Relaxed surfaces of NLa3I3 (I4132)

Miller indices refer to the conventional cell with roughly a = 11.9 Å. A slab's termination, or an adsorbate's site, needn't be the most stable one. Unless it was free, the lattice is the bulk crystal's, which may come from another functional.

A (321) slab (48 I, 48 La and 16 N atoms), relaxed in r2SCAN+rVV10 with the first 59 atoms held:
112
Lattice="10.3148 0 0 -3.4383 25.7297 0 0 0 31.2287" pbc="T T F"
La 7.355 12.355 12.298
La 4.298 23.278 12.476
I 9.455 3.838 12.642
N 6.017 10.108 12.829
N 2.579 16.541 12.829
I -0.86 22.811 13.016
La 7.736 16.235 13.182
I -0.657 7.838 13.484
N 6.017 14.243 13.625
La 8.117 1.124 13.713
I 2.781 1.487 13.718
La 0.86 14.701 13.713
La 4.679 8.014 13.801
I 2.579 20.757 13.859
I 2.579 5.432 14.186
La 4.679 11.997 14.156
La 0.86 17.92 14.332
La -2.96 25.065 14.332
I -0.657 11.811 14.467
I 6.017 18.622 14.467
I 2.376 24.784 14.561
La 4.298 15.928 14.776
La 7.736 5.666 14.861
La 7.355 9.445 15.04
I 5.815 3.108 15.123
I 2.376 9.784 15.17
N -0.86 16.081 15.216
I 6.017 22.27 15.17
La 0.479 3.165 15.481
La 7.736 14.089 15.66
I -0.86 20.378 15.825
N 9.455 0.919 16.012
N 6.017 7.351 16.012
I 2.579 13.622 16.2
La 0.86 7.046 16.365
I -0.657 24.378 16.668
N 9.455 5.054 16.808
La 4.298 5.512 16.896
La -2.198 17.664 16.896
I 2.781 18.027 16.902
I 6.017 11.568 17.042
La 4.679 24.555 16.984
La 8.117 2.808 17.339
I 2.579 21.973 17.37
La 4.298 8.731 17.516
La 0.479 15.876 17.516
I 2.781 2.622 17.651
I -0.86 9.433 17.651
I 5.815 15.595 17.744
La 7.736 6.739 17.959
La -2.579 22.207 18.045
La 0.479 0.256 18.223
I 5.815 19.649 18.306
I 5.815 0.595 18.353
N 2.579 6.892 18.4
I -0.86 13.081 18.353
La 0.479 19.706 18.664
La 0.86 4.9 18.843
I 2.579 11.189 19.008
I 6.201 24.556 7.697
La -0.495 25.029 8.189
I -0.829 21.762 8.407
La 3.174 23.436 8.879
N 1.436 24.768 9.135
I 5.871 12.964 9.296
I -1.05 10.595 10.055
I 6.087 16.912 10.094
I 5.265 21.028 10.22
N -1.298 25.336 10.239
La 8.143 0.25 10.279
La -2.919 23.609 10.637
N 2.15 18.906 10.737
La 4.655 10.506 10.918
I -0.973 14.5 10.865
La 1.15 16.922 10.906
La 1.148 20.814 10.922
I 2.695 8.083 11.028
I 5.837 2.222 11.182
La 0.72 1.283 11.303
La 0.889 25.107 11.388
La 7.368 8.636 11.549
I 2.26 12.313 11.82
La 4.508 14.654 11.758
I 6.048 5.804 11.908
I -1.257 18.935 11.892
La 4.021 18.459 12.001
N 6.115 25.183 12.134
N -0.964 17.635 19.335
La 0.846 23.674 19.388
N 5.916 23.92 19.406
I 6.05 4.364 19.49
La 1.239 8.383 19.673
La 8.232 15.575 19.812
La 4.369 21.896 20.025
N -0.9 21.883 20.065
I 6.214 8.932 20.162
La 4.008 6.616 20.288
I 9.435 2.369 20.371
La 4.266 25.222 20.613
La -2.294 19.863 20.739
I 1.328 14.974 20.78
N 2.779 23.433 20.757
I 9.309 6.508 20.994
I 2.837 19.109 21.039
I 2.704 0.244 21.113
La -2.618 23.427 21.061
La 0.006 17.698 21.553
La 0.88 21.643 21.724
I 2.468 4.349 21.777
I 7.131 17 22.431
I 5.877 21.503 22.899
I -0.758 19.922 23.844

A (110) slab (24 I, 24 La and 8 N atoms), relaxed in r2SCAN+rVV10 with the first 32 atoms held:
56
Lattice="10.3148 0 0 -3.4383 9.7249 0 0 0 32.7319" pbc="T T F"
I 6.219 1.073 12.155
N 2.579 3.647 12.155
N -0.86 6.078 12.155
I 5.815 8.652 12.155
La 7.736 4.051 12.388
La 4.298 5.674 12.388
La 0.86 4.862 13.794
La 4.298 2.835 14.027
La 7.736 6.89 14.027
N 6.017 4.862 14.26
I 9.455 2.217 14.384
I 2.579 7.508 14.384
I 2.579 0 14.508
I 6.017 1.001 16.242
I 6.017 8.724 16.242
La 7.355 3.916 16.366
La 4.679 5.809 16.366
I 2.376 3.575 16.49
I -0.657 6.15 16.49
I 2.579 0 18.224
I -0.657 2.503 18.348
I 2.376 7.222 18.348
N 6.017 4.862 18.471
La 4.679 2.566 18.705
La 7.355 7.159 18.705
La 7.736 0 18.938
La 7.355 3.512 20.344
La 4.679 6.213 20.344
N 6.017 1.216 20.577
I 2.376 3.79 20.577
I -0.657 5.935 20.577
N 6.017 8.509 20.577
I -0.675 6.248 7.849
I 6.056 4.905 9.648
I 9.364 2.387 9.724
I 2.808 7.369 9.847
La 3.924 2.411 10.439
La 0.715 5.027 10.544
La -2.15 7.263 10.469
N 2.847 0.464 10.876
La 0.535 8.447 11.937
La 1.099 1.453 12.023
La 0.937 8.89 20.734
La 0.805 0.887 20.754
N 2.57 0.011 22.35
La 7.547 7.682 22.3
La 4.28 9.724 22.326
La 4.425 2.108 22.396
I 2.592 6.968 22.888
I -0.891 2.707 22.953
I 6.085 4.87 23.044
La 0.354 8.802 24.156
La 1.301 0.756 24.278
I 6.073 1.148 25.03
I 2.687 3.493 24.953
I 5.854 8.367 25.012

A (510) slab (60 I, 60 La and 20 N atoms), relaxed in r2SCAN+rVV10 with the first 50 atoms held:
140
Lattice="11.9106 0 0 -5.9553 30.3661 0 0 0 27.6629" pbc="T T F"
La -1.489 13.172 11.691
La 1.159 10.447 11.819
La 4.796 28.679 11.756
La -1.819 28.291 12.015
I 1.664 13.603 12.114
N -4.466 28.614 12.08
I 7.269 13.397 12.251
I 1.489 28.752 12.286
La 7.444 16.739 12.405
I 4.642 1.202 12.492
I 4.291 16.179 12.629
I 10.247 1.34 12.698
I -1.314 16.317 12.835
La 1.489 0.78 12.922
I 1.489 19.133 13.041
I 1.314 4.122 13.076
I 7.619 3.916 13.213
N 7.444 19.271 13.247
La -1.819 19.594 13.312
La 7.114 7.072 13.508
La 4.466 4.347 13.636
La 4.796 19.206 13.571
I 4.466 22.397 13.694
N 4.466 7.008 13.831
La -4.137 21.867 13.767
N -1.489 22.191 13.831
La 1.819 7.331 13.896
I 10.422 6.801 13.969
La -1.489 24.852 14.027
La -1.159 9.992 14.092
La 1.159 22.126 14.155
La 4.137 9.604 14.351
N 1.489 9.927 14.415
I 1.664 25.282 14.45
I 7.444 10.065 14.622
I -4.642 25.076 14.587
La -4.466 28.418 14.741
I 4.642 12.882 14.828
I -1.664 13.019 15.034
I 4.291 27.858 14.965
I -1.314 27.996 15.171
La 1.489 12.459 15.258
I 7.444 0.447 15.377
I 1.314 15.801 15.412
I 7.619 15.595 15.549
N 1.489 0.584 15.583
La 4.137 0.907 15.648
La 7.114 18.752 15.844
La 10.752 0.519 15.907
La 4.466 16.026 15.972
I -1.54 8.111 7.666
I 7.203 11.105 8.096
I -4.509 26.073 8.087
I 1.512 10.941 8.31
I 4.543 14.121 8.338
I -1.697 29.376 8.473
I 7.417 2.014 8.698
La 4.034 26.87 8.696
La 7.355 7.95 8.8
I 1.379 17.051 8.928
La 0.672 13.949 9.019
La -1.6 11.036 9.15
N 1.802 26.838 9.124
La -1.341 26.213 9.246
N -1.584 14.146 9.315
La 7.889 14.15 9.268
La 1.426 29.037 9.256
N 4.046 29.142 9.366
La 10.399 1.081 9.508
I 1.585 1.769 9.559
La 5.27 16.934 9.624
La -4.637 28.948 9.727
La -1.943 16.689 9.777
N 7.528 16.667 9.817
I -1.324 19.928 9.918
I 10.486 4.592 9.97
I 4.396 19.956 10.111
I 4.288 4.575 10.21
La 7.386 5.403 10.317
I 7.245 22.782 10.539
I 1.504 7.444 10.59
I 1.526 22.67 10.58
La 7.506 19.584 10.853
La 10.148 7.895 10.971
N 7.417 7.743 11.164
I 4.409 10.762 11.249
La 1.107 25.794 11.226
La 4.66 7.523 11.419
La 7.693 10.245 11.42
N -1.478 10.426 11.523
La -1.549 22.838 11.465
I 4.435 25.455 11.492
N -1.516 25.571 11.467
La -4.144 25.912 11.529
La 1.812 3.286 16.128
N 4.504 18.772 16.108
N 4.427 3.598 16.194
I 10.379 3.724 16.178
La 1.76 18.964 16.23
La 4.41 6.265 16.376
I -1.53 18.428 16.372
La -1.275 21.664 16.407
La 7.036 3.413 16.451
N 1.449 21.495 16.566
La 4.165 21.34 16.7
La 1.556 9.609 16.819
I 7.574 6.559 16.87
I 7.416 21.778 17.01
I 1.242 6.412 17.067
La 1.45 23.87 17.294
I -1.633 24.694 17.403
I -1.559 9.249 17.531
I 4.666 9.326 17.655
I 4.54 24.621 17.686
N 1.571 12.515 17.838
La 1.296 0.223 17.926
La 4.023 12.52 17.885
La -0.685 12.26 18.042
I -4.383 27.4 18.093
La 4.449 28.103 18.152
N 10.002 0.049 18.301
N 4.414 15.049 18.335
La 7.408 0.118 18.399
La 1.959 15.036 18.387
N 7.737 2.321 18.534
La 4.572 2.935 18.502
La 4.404 18.168 18.499
La 6.666 15.244 18.641
I 7.362 12.148 18.718
La 9.951 2.334 18.982
La 1.513 21.229 18.955
I 1.486 27.147 19.023
I -1.689 30.09 19.046
I -1.384 15.091 19.29
I 7.512 18.238 19.315
I 1.381 3.088 19.533
I 1.313 18.069 19.524
I 4.68 5.816 19.732
I -1.508 21.28 19.751
I 4.572 21.065 20.001

A (100) slab (24 I, 24 La and 8 N atoms), relaxed in r2SCAN+rVV10 with the first 28 atoms held:
56
Lattice="11.9106 0 0 0 11.9106 0 0 0 25.2327" pbc="T T F"
La 10.092 7.444 10.798
La 1.819 10.422 10.798
I 7.619 1.489 10.952
I 4.291 4.466 10.952
I 1.314 1.664 11.128
I 10.597 4.291 11.128
N 7.444 7.444 11.128
La 4.796 7.774 11.128
La 7.114 10.092 11.128
N 4.466 10.422 11.128
I 1.489 7.269 11.303
I 10.422 10.597 11.303
La 4.466 1.159 11.457
La 7.444 4.796 11.457
La 7.444 7.114 13.775
La 4.466 10.752 13.775
I 10.422 1.314 13.93
I 1.489 4.642 13.93
N 4.466 1.489 14.105
La 7.114 1.819 14.105
La 4.796 4.137 14.105
N 7.444 4.466 14.105
I 10.597 7.619 14.105
I 1.314 10.247 14.105
I 4.291 7.444 14.28
I 7.619 10.422 14.28
La 1.819 1.489 14.435
La 10.092 4.466 14.435
I 10.399 1.4 7.352
I 1.511 4.555 7.352
I 4.474 7.263 7.733
I 7.436 10.603 7.733
I 4.577 1.557 7.945
I 7.334 4.399 7.945
La 1.512 0.701 8.03
La 10.399 5.254 8.03
La 1.276 7.908 8.232
La 10.635 9.958 8.232
N 10.608 7.51 8.267
N 1.303 10.356 8.267
La 7.586 7.512 8.713
La 4.324 10.354 8.713
La 4.324 1.557 16.52
La 7.586 4.399 16.52
N 1.303 1.554 16.966
La 10.635 1.953 17.001
La 1.276 4.002 17.001
N 10.608 4.401 16.966
La 10.399 6.656 17.203
La 1.512 11.209 17.203
I 7.334 7.512 17.287
I 4.577 10.354 17.287
I 7.436 1.308 17.5
I 4.474 4.647 17.5
I 1.511 7.355 17.881
I 10.399 10.51 17.881

A (310) slab (36 I, 36 La and 12 N atoms), relaxed in r2SCAN+rVV10 with the first 34 atoms held:
84
Lattice="11.9106 0 0 -5.9553 18.8322 0 0 0 28.158" pbc="T T F"
N 1.489 1.883 11.808
N 1.489 11.299 11.808
La 4.137 2.196 11.912
I 7.444 11.41 12.03
La 10.752 1.779 12.121
La 1.819 4.395 12.645
I -1.489 4.93 12.639
I 4.642 14.18 12.583
N 4.466 4.708 12.75
I -1.664 14.29 12.805
La 1.489 13.707 12.958
La 7.114 4.604 13.063
La 4.466 7.324 13.274
I 1.314 17.004 13.525
I -4.291 16.783 13.636
I 7.619 7.699 13.747
I 1.314 7.477 13.858
La 4.466 17.158 14.109
La 1.159 1.046 14.32
La 1.489 10.775 14.424
N 10.422 0.942 14.633
I -1.664 10.191 14.578
I 4.466 0.72 14.744
La 7.774 1.255 14.737
I 4.642 10.302 14.799
La 4.796 3.871 15.262
I 7.444 13.072 15.353
La 10.092 3.453 15.47
N 7.444 3.766 15.575
N 1.489 13.183 15.575
La 4.137 13.496 15.679
I 1.489 3.877 15.796
La -1.159 13.078 15.887
I -1.314 6.647 16.35
I 1.466 9.266 7.519
La -1.835 9.957 8.327
I 4.278 12.491 8.359
I 4.471 2.815 8.641
La 4.611 9.242 8.705
N 7.81 9.871 8.69
I -4.461 15.424 8.839
La 7.411 12.018 9.054
N -1.814 12.11 9.254
I 1.224 5.701 9.508
La 1.299 11.912 9.505
La 1.441 2.55 9.62
I 7.489 5.524 9.604
La -1.497 14.365 9.639
I 1.578 15.092 9.743
La 4.388 5.59 10.457
I -1.435 17.873 10.481
La 7.066 8.584 10.607
I 4.249 17.737 10.748
N 4.432 8.35 10.816
I -1.52 8.219 10.927
La 1.808 8.688 10.925
La -4.553 18.437 10.909
I 7.477 1.778 11.493
La 4.12 11.043 11.645
La -1.077 11.348 11.684
La 7.45 6.07 16.388
La 1.82 15.798 16.453
I 4.344 6.764 16.607
N 4.437 16.118 16.561
I -1.526 16.225 16.556
La -4.863 15.89 16.802
La 4.416 18.806 17.093
I 1.639 0.155 17.561
I 1.59 9.339 17.622
La 7.533 3.069 17.833
La -1.476 10.051 17.768
I 1.222 18.774 17.792
La 1.303 12.531 17.854
N -1.88 12.305 18.215
La 7.426 12.362 18.309
I 4.495 3.127 18.539
I 7.512 8.92 18.57
I 10.616 2.913 18.68
N -4.156 14.525 18.711
La 4.576 15.162 18.756
I 4.283 11.898 18.904
La -1.936 14.491 19.166
I 1.396 15.173 19.807
I 4.715 17.869 20.322

A (210) slab (48 I, 48 La and 16 N atoms), relaxed in r2SCAN+rVV10 with the first 47 atoms held:
112
Lattice="11.9106 0 0 0 26.6328 0 0 0 29.2699" pbc="T T F"
I 10.597 16.567 12.207
La 7.114 3.182 12.345
I 7.444 10.066 12.285
La 10.422 23.451 12.493
La 4.466 5.845 12.939
I 1.489 19.23 13.147
La 1.159 26.115 13.087
I 4.642 12.729 13.225
N 7.444 19.309 13.382
N 10.422 25.967 13.382
I 1.314 5.914 13.538
I 7.619 6.149 13.46
La 1.489 12.208 13.529
I 10.247 12.807 13.46
La 10.092 19.604 13.529
I 4.466 25.732 13.46
La 7.774 26.262 13.529
La 4.796 19.161 13.677
La 4.796 2.145 14.418
La 10.092 1.702 14.566
I 10.247 8.499 14.635
La 1.489 9.098 14.566
I 7.619 15.157 14.635
I 1.314 15.392 14.557
La 7.774 21.677 14.566
I 4.466 22.207 14.635
N 7.444 1.997 14.713
N 10.422 21.972 14.713
I 1.489 2.076 14.948
I 4.642 8.577 14.87
La 1.159 21.825 15.008
La 4.466 15.461 15.156
La 10.422 24.488 15.602
La 7.114 18.125 15.75
I 7.444 11.241 15.81
I 10.597 4.739 15.888
N 1.489 11.319 16.045
N 4.466 17.977 16.045
I 4.291 4.817 16.123
I 10.422 17.742 16.123
I 1.664 24.792 16.123
La 7.444 4.218 16.192
La 4.137 11.614 16.192
La 1.819 18.272 16.192
I 7.269 24.557 16.202
La 10.752 11.171 16.34
La 10.752 20.788 17.082
I 1.516 8.579 7.528
I 4.275 2.031 7.856
La 10.124 9.123 8.433
La 4.663 8.407 8.664
N 7.859 9.027 8.765
I 4.338 11.648 8.855
I 7.534 4.606 9.019
I 1.305 4.677 9.023
La 7.485 11.097 9.429
N 10.159 11.136 9.652
I 7.564 14.534 9.706
La 4.448 4.653 9.867
La 1.355 10.891 9.898
I 7.521 0.553 10.321
La 10.493 13.302 10.351
I 10.444 20.765 10.431
La 7.097 7.462 10.497
I 1.644 14.026 10.544
N 4.468 7.226 10.649
I 10.42 7.042 10.769
La 1.841 7.482 10.776
La 4.116 0.94 10.853
La 10.606 0.35 11.3
La 7.408 20.285 11.309
N 1.903 0.929 11.44
I 7.228 23.424 11.7
N 4.334 3.213 11.831
I 10.324 3.474 11.834
I 1.655 23.168 11.781
La 1.706 3.156 11.912
La 4.16 9.717 11.852
I 4.301 16.526 11.891
La 10.87 10.037 11.953
N 1.571 9.91 12.109
La 7.425 17.183 12.187
La 7.479 1.023 16.83
N 1.553 20.545 17.14
La 4.284 20.209 17.172
La 1.834 13.8 17.301
N 4.446 14.072 17.445
I 4.425 0.861 17.507
I 1.571 7.222 17.543
I 10.401 14.194 17.46
I 10.577 0.651 17.611
La 7.059 13.833 17.633
I 7.464 20.791 17.676
La 10.422 7.916 17.782
La 1.3 10.353 18.21
La 4.441 16.623 18.357
La 1.614 22.578 18.376
N 10.033 10.084 18.546
La 7.436 10.111 18.631
I 7.554 6.626 18.662
I 7.616 16.78 18.827
I 10.494 23.468 18.87
I 4.288 9.558 19.126
I 1.265 16.589 19.065
N 7.738 12.193 19.338
La 1.646 19.769 19.445
La 4.596 12.8 19.483
La 9.965 12.11 19.794
I 10.501 19.547 20.154
I 4.721 19.347 20.307
I 1.401 12.69 20.517
I 4.749 15.26 21.409

A (411) slab (48 I, 48 La and 16 N atoms), relaxed in r2SCAN+rVV10 with the first 53 atoms held:
112
Lattice="16.8441 0 0 -8.422 17.8658 0 0 0 29.3879" pbc="T T F"
La 6.317 7.004 12.082
I -2.229 16.552 12.114
N 2.106 16.377 12.238
I -6.317 16.611 12.32
I 6.44 16.435 12.444
La 2.339 7.114 12.471
I -0.124 9.371 12.733
I 4.335 9.604 12.815
La 8.889 0.496 12.939
La 12.167 0.496 12.939
I -4.087 9.254 13.063
I 8.298 9.488 13.146
I 14.862 2.423 13.435
La 10.761 11.744 13.408
I 2.106 2.248 13.559
N 10.528 2.481 13.641
I 6.193 2.306 13.765
La -2.106 11.854 13.797
La 8.655 4.356 13.954
La 1.872 11.524 14.03
La 3.978 4.796 14.11
N -4.211 13.399 14.343
N 0 13.399 14.343
I 4.459 13.399 14.343
I 8.174 13.399 14.343
La 12.4 4.137 14.576
La 0.233 4.576 14.732
La 1.872 15.275 14.656
I -2.229 6.627 14.921
La -2.106 14.945 14.889
N 2.106 6.452 15.045
I 10.528 6.685 15.127
I 6.44 6.51 15.251
La -6.083 15.055 15.278
I 8.298 17.311 15.54
I -4.087 17.545 15.623
La 0.467 8.437 15.747
La 3.744 8.437 15.747
I 4.335 17.194 15.871
I -0.124 17.428 15.953
La 10.761 1.819 16.215
I 6.44 10.363 16.242
I 10.528 10.188 16.366
N 2.106 10.422 16.449
La 14.739 1.929 16.604
I -2.229 10.247 16.572
La 1.872 1.599 16.837
La 0.233 12.297 16.762
La -4.444 12.737 16.917
N 0 3.474 17.15
I 4.459 3.474 17.15
I 8.174 3.474 17.15
N 12.633 3.474 17.15
I 6.853 4.518 7.645
I 6.036 8.548 8.911
La 4.332 5.822 9.402
La 8.629 6.545 9.4
I 8.254 1.276 9.667
I 6.33 12.941 9.731
I 12.763 1.491 9.815
N 10.26 8.953 10.05
La 2.163 17.018 10.059
La 8.479 10.308 10.223
La -4.937 10.514 10.232
I -2.047 12.36 10.378
I 2.092 12.168 10.627
La 2.753 3.996 10.897
N 10.247 12.074 10.932
La 6.657 3.842 10.976
I 12.748 5.442 11.193
La 10.394 3.288 11.321
La 8.965 13.988 11.306
I -0.146 5.375 11.433
N 8.577 5.368 11.449
La 3.786 14.783 11.541
N 4.45 5.433 11.755
La 10.222 7.322 11.915
La -4.289 14.084 12.041
La 0.146 14.325 12.049
La 3.969 12.036 17.319
La 8.757 12.643 17.384
La 1.902 5.454 17.465
La -2.016 5.118 17.755
La 10.868 5.078 17.752
I 6.098 14.503 17.751
N -6.269 14.555 17.886
I 2.11 14.615 17.973
I -1.983 14.532 18.131
N 1.846 0.11 18.554
La 8.669 16.342 18.597
La -4.769 16.459 18.584
La 2.362 9.629 18.741
I 4.387 7.071 18.803
I 12.628 7.478 18.921
I -0.112 7.577 18.926
La 6.366 9.564 19.155
I 10.314 0.77 19.384
La -0.017 2.511 19.398
La 12.682 2.809 19.4
N 4.964 11.272 19.403
La 10.131 9.984 19.516
I 14.481 0.246 19.59
N 8.226 11.317 19.627
I 8.611 7.084 19.69
I 0.278 11.578 20.021
La 10.344 13.572 20.134
I -4.023 11.541 20.166
La 6.474 12.745 20.347
I 2.281 4.22 20.598
I -1.97 4.525 21.036
I -4.491 15.612 21.624
I 8.088 15.274 21.786

A (332) slab (60 I, 60 La and 20 N atoms), relaxed in r2SCAN+rVV10 with the first 74 atoms held:
140
Lattice="16.8441 0 0 0 19.7514 0 0 0 30.7485" pbc="T T F"
N 14.739 18.405 12.547
La 14.505 8.131 12.617
I 2.229 18.193 12.584
I 10.404 18.51 12.734
La 16.611 4.739 12.83
I 6.317 18.299 12.771
La 6.55 8.728 12.899
La 10.528 8.33 12.969
I 0.124 14.708 12.995
La 12.866 5.336 13.112
I 4.087 15.025 13.145
I 12.509 14.602 13.219
La 4.444 4.54 13.252
La 2.106 1.546 13.395
I 8.546 14.919 13.369
La 14.972 1.148 13.465
La 8.189 5.137 13.534
I 1.982 11.117 13.63
I 14.739 11.328 13.593
La 6.083 1.745 13.746
N 6.317 11.222 13.817
I 10.651 11.434 13.779
I 0.248 7.631 14.452
I 3.963 7.631 14.452
N 8.422 7.631 14.452
N 12.633 7.631 14.452
La 13.1 17.507 14.452
La 16.378 17.507 14.452
I 10.651 3.829 15.124
N 6.317 4.04 15.086
La 6.083 13.518 15.157
I 14.739 3.934 15.311
I 1.982 4.146 15.273
La 8.189 10.126 15.37
La 14.972 14.115 15.438
I 8.546 0.343 15.534
La 2.106 13.717 15.508
I 12.509 0.66 15.684
La 4.444 10.722 15.651
I 4.087 0.238 15.759
La 12.866 9.927 15.792
I 0.124 0.555 15.908
La 10.528 6.932 15.934
La 6.55 6.535 16.004
La 16.611 10.524 16.073
I 6.317 16.715 16.132
I 10.404 16.503 16.169
La 14.505 7.131 16.286
I 2.229 16.82 16.319
N 14.739 16.609 16.356
La 4.678 3.142 16.991
La 7.956 3.142 16.991
N 0 13.018 16.991
N 4.211 13.018 16.991
I 8.67 13.018 16.991
I 12.385 13.018 16.991
N 14.739 9.427 17.626
I 2.229 9.215 17.663
La 14.505 18.905 17.696
I 6.317 9.321 17.85
I 10.404 9.532 17.812
La 16.611 15.512 17.909
La 10.528 19.104 18.048
La 6.55 19.501 17.977
I 0.124 5.73 18.074
I 4.087 6.047 18.223
La 12.866 16.109 18.19
I 12.509 5.624 18.298
La 4.444 15.314 18.331
I 8.546 5.941 18.447
La 14.972 11.921 18.544
La 2.106 12.319 18.473
La 8.189 15.91 18.612
I 14.739 2.35 18.671
I 5.25 14.308 7.59
I 0.138 4.037 7.689
I 12.837 4.168 7.855
La 8.052 16.168 7.95
La 11.806 17.714 8.056
I 14.725 0.367 8.329
I 10.625 0.861 8.528
I 2.534 0.565 8.594
La 6.511 11.639 8.919
I 9.564 13.257 8.964
N 9.803 17.142 8.973
I 0.104 16.659 9.199
N 6.712 17.442 9.333
La 16.288 6.461 9.744
La 13.167 6.574 9.824
N 12.621 16.968 10.027
La 4.763 18.272 9.987
I 4.33 9.571 10.114
La 14.966 3.177 10.231
La 8.385 18.826 10.156
La 5.308 2.492 10.35
I 8.491 9.366 10.277
La 1.732 3.13 10.387
I 16.676 9.503 10.428
I 12.485 9.659 10.514
N 6.29 12.789 10.651
La 10.7 15.903 10.81
I 6.308 5.858 10.889
La 6.397 15.113 10.902
La 12.998 19.275 10.95
La 16.653 19.513 10.894
I 10.324 5.741 10.97
I 2.276 6.198 11.15
La 14.594 16.26 11.325
N 14.733 5.692 11.424
I 8.378 2.27 11.542
N 0.107 2.192 11.863
I 12.329 2.405 11.941
N 3.782 2.529 11.948
La 4.62 12.001 12.234
La 8.029 11.96 12.24
La 6.097 12.48 18.658
N 6.513 2.102 18.808
I 10.618 2.528 18.984
I 2.286 2.408 19.137
La 13.093 8.635 19.133
La 16.399 8.651 19.13
N 6.378 14.646 19.329
N 12.494 18.323 19.313
N 8.582 18.35 19.708
I 3.967 18.347 19.763
I 0.095 18.397 19.755
La 6.308 4.207 19.864
La 12.739 0.705 20.535
I 10.569 14.598 20.459
I 14.773 14.668 20.536
I 2.126 14.794 20.524
La 8.367 0.944 20.584
La 4.931 1.544 20.557
La 6.805 17.396 20.905
I 0.291 11.157 21.02
La 10.71 17.737 21.008
La 14.098 17.772 21.008
I 12.853 11.087 21.055
I 10.604 0.575 23.036
I 6.368 19.716 23.103

A (110) slab (24 I, 24 La and 8 N atoms), relaxed in r2SCAN+rVV10 with the first 23 atoms held:
56
Lattice="10.3148 0 0 -3.4383 9.7249 0 0 0 30.7503" pbc="T T F"
N 6.017 4.862 12.279
I 9.455 2.217 12.403
I 2.579 7.508 12.403
I 2.579 0 12.527
I 6.017 1.001 14.26
I 6.017 8.724 14.26
La 7.355 3.916 14.384
La 4.679 5.809 14.384
I 2.376 3.575 14.508
I -0.657 6.15 14.508
I 2.579 0 16.242
I -0.657 2.503 16.366
I 2.376 7.222 16.366
N 6.017 4.862 16.49
La 4.679 2.566 16.723
La 7.355 7.159 16.723
La 7.736 0 16.956
La 7.355 3.512 18.362
La 4.679 6.213 18.362
N 6.017 1.216 18.595
I 2.376 3.79 18.595
I -0.657 5.935 18.595
N 6.017 8.509 18.595
I 6.017 4.862 7.536
I 9.427 2.372 7.619
I 2.607 7.353 7.619
La 3.827 2.316 8.488
La -2.108 7.409 8.488
La 0.86 4.862 8.632
N 2.579 0 8.835
La 1.067 1.299 10.021
N 2.529 3.554 9.985
N -0.81 6.171 9.985
La 0.652 8.426 10.021
I 6.297 1.139 10.062
I 5.737 8.586 10.062
La 7.727 4.068 10.283
La 4.307 5.657 10.283
La 0.86 4.862 11.819
La 4.405 2.882 12.081
La 7.628 6.843 12.081
La 0.776 0.821 18.795
La 0.943 8.904 18.795
La 7.736 0 20.326
La 4.451 2.1 20.411
La 7.583 7.625 20.411
N 2.579 0 20.685
I -0.895 2.771 20.879
I 2.614 6.954 20.879
I 6.017 4.862 21.039
La 1.08 0.86 22.327
La 0.639 8.865 22.327
I 6.259 1.341 23.047
I 5.775 8.384 23.047
I 2.729 3.376 23.082
I -1.01 6.349 23.082
